Relaxed surfaces of Sr3Pt2 (R-3)

Miller indices refer to the conventional cell with roughly a = 9.4 Å, c = 17.7 Å. A slab's termination, or an adsorbate's site, needn't be the most stable one. Unless it was free, the lattice is the bulk crystal's, which may come from another functional.

A (11-20) slab with CO added as an adsorbate (1 C, 1 O, 24 Pt and 36 Sr atoms), relaxed in r2SCAN with the first 33 atoms held:
62
Lattice="8.0052 0 0 2.2797 23.9072 0 0 0 24.7274" pbc="T T F"
Sr 1.927 1.731 6.521
Sr 7.021 13.529 6.482
Sr 2.466 9.717 6.554
Sr 3.012 21.274 7.386
Sr 6.283 9.015 7.606
Sr 1.193 5.746 7.704
Sr 6.504 17.707 7.836
Pt 5.281 23.166 7.791
Pt 8.332 11.197 7.895
Pt 7.884 2.958 8.225
Sr 5.535 0.919 8.332
Pt 5.174 14.95 8.29
Pt 3.517 7.729 8.546
Sr 2.625 13.139 8.498
Sr 5.184 4.97 8.593
Sr 2.492 17.038 8.758
Pt 8.776 19.645 8.783
Pt 2.53 3.317 9.105
Pt 7.849 15.187 9.103
Pt 4.033 10.442 9.214
Pt 9.211 22.363 9.442
Sr 1.318 0.494 9.867
Sr 6.452 12.43 9.885
Sr 6.427 21.227 10.015
Pt 7.491 6.632 10.159
Sr 1.302 9.264 10.17
Pt 4.842 18.509 10.383
Sr 2.491 5.922 11.024
Sr 7.757 3.647 11.072
Sr 5.17 8.315 11.09
Sr 5.115 15.592 11.138
Sr 7.794 17.985 11.203
Sr 2.528 20.26 11.155
Pt 5.436 5.379 11.871
Sr 8.996 14.626 12.051
Pt 2.813 17.251 12.059
Sr 3.798 2.704 12.173
Sr 3.843 11.46 12.343
Sr 8.866 23.448 12.419
Pt 0.942 1.636 12.792
Pt 6.265 13.437 13.001
Pt 2.433 8.719 13.127
Pt 8.011 20.514 13.083
Pt 1.476 4.292 13.475
Sr 7.782 6.883 13.467
Sr 5.192 18.84 13.601
Sr 7.669 10.751 13.721
Pt 6.788 16.128 13.7
Pt 5.116 8.948 13.938
Sr 4.524 23.211 13.902
Pt 1.961 12.683 14.328
Pt 2.303 20.911 14.322
Pt 4.818 0.794 14.441
Sr 3.77 6.198 14.401
Sr 9.169 18.024 14.538
Sr 4.033 14.826 14.63
Sr 7.075 2.762 14.792
C 3.889 20.809 15.289
O 4.987 21.281 15.639
Sr 7.582 21.99 15.629
Sr 7.826 14.134 15.689
Sr 3.266 10.358 15.752

A (11-20) slab (24 Pt and 36 Sr atoms), relaxed in r2SCAN with the first 33 atoms held:
60
Lattice="8.0052 0 0 2.2797 23.9072 0 0 0 24.7274" pbc="T T F"
Sr 1.927 1.731 6.521
Sr 7.021 13.529 6.482
Sr 2.466 9.717 6.554
Sr 3.012 21.274 7.386
Sr 6.283 9.015 7.606
Sr 1.193 5.746 7.704
Sr 6.504 17.707 7.836
Pt 5.281 23.166 7.791
Pt 8.332 11.197 7.895
Pt 7.884 2.958 8.225
Sr 5.535 0.919 8.332
Pt 5.174 14.95 8.29
Pt 3.517 7.729 8.546
Sr 2.625 13.139 8.498
Sr 5.184 4.97 8.593
Sr 2.492 17.038 8.758
Pt 8.776 19.645 8.783
Pt 2.53 3.317 9.105
Pt 7.849 15.187 9.103
Pt 4.033 10.442 9.214
Pt 9.211 22.363 9.442
Sr 1.318 0.494 9.867
Sr 6.452 12.43 9.885
Sr 6.427 21.227 10.015
Pt 7.491 6.632 10.159
Sr 1.302 9.264 10.17
Pt 4.842 18.509 10.383
Sr 2.491 5.922 11.024
Sr 7.757 3.647 11.072
Sr 5.17 8.315 11.09
Sr 5.115 15.592 11.138
Sr 7.794 17.985 11.203
Sr 2.528 20.26 11.155
Pt 5.442 5.394 11.847
Sr 8.986 14.644 12.057
Pt 2.791 17.276 12.061
Sr 3.855 2.681 12.21
Sr 3.838 11.473 12.345
Sr 8.966 23.412 12.363
Pt 1.071 1.542 12.791
Pt 6.256 13.461 13.01
Pt 2.438 8.715 13.126
Pt 7.755 20.589 13.13
Pt 1.508 4.26 13.448
Sr 7.794 6.87 13.469
Sr 5.098 18.93 13.634
Sr 7.662 10.766 13.731
Pt 6.769 16.175 13.681
Pt 5.116 8.952 13.941
Sr 4.752 22.982 13.891
Pt 2.401 20.947 14.005
Pt 1.956 12.703 14.33
Pt 5 0.743 14.438
Sr 3.782 6.194 14.393
Sr 9.093 18.155 14.522
Sr 4.008 14.88 14.626
Sr 7.254 2.65 14.832
Sr 3.258 10.366 15.747
Sr 7.825 14.185 15.672
Sr 8.354 22.176 15.711
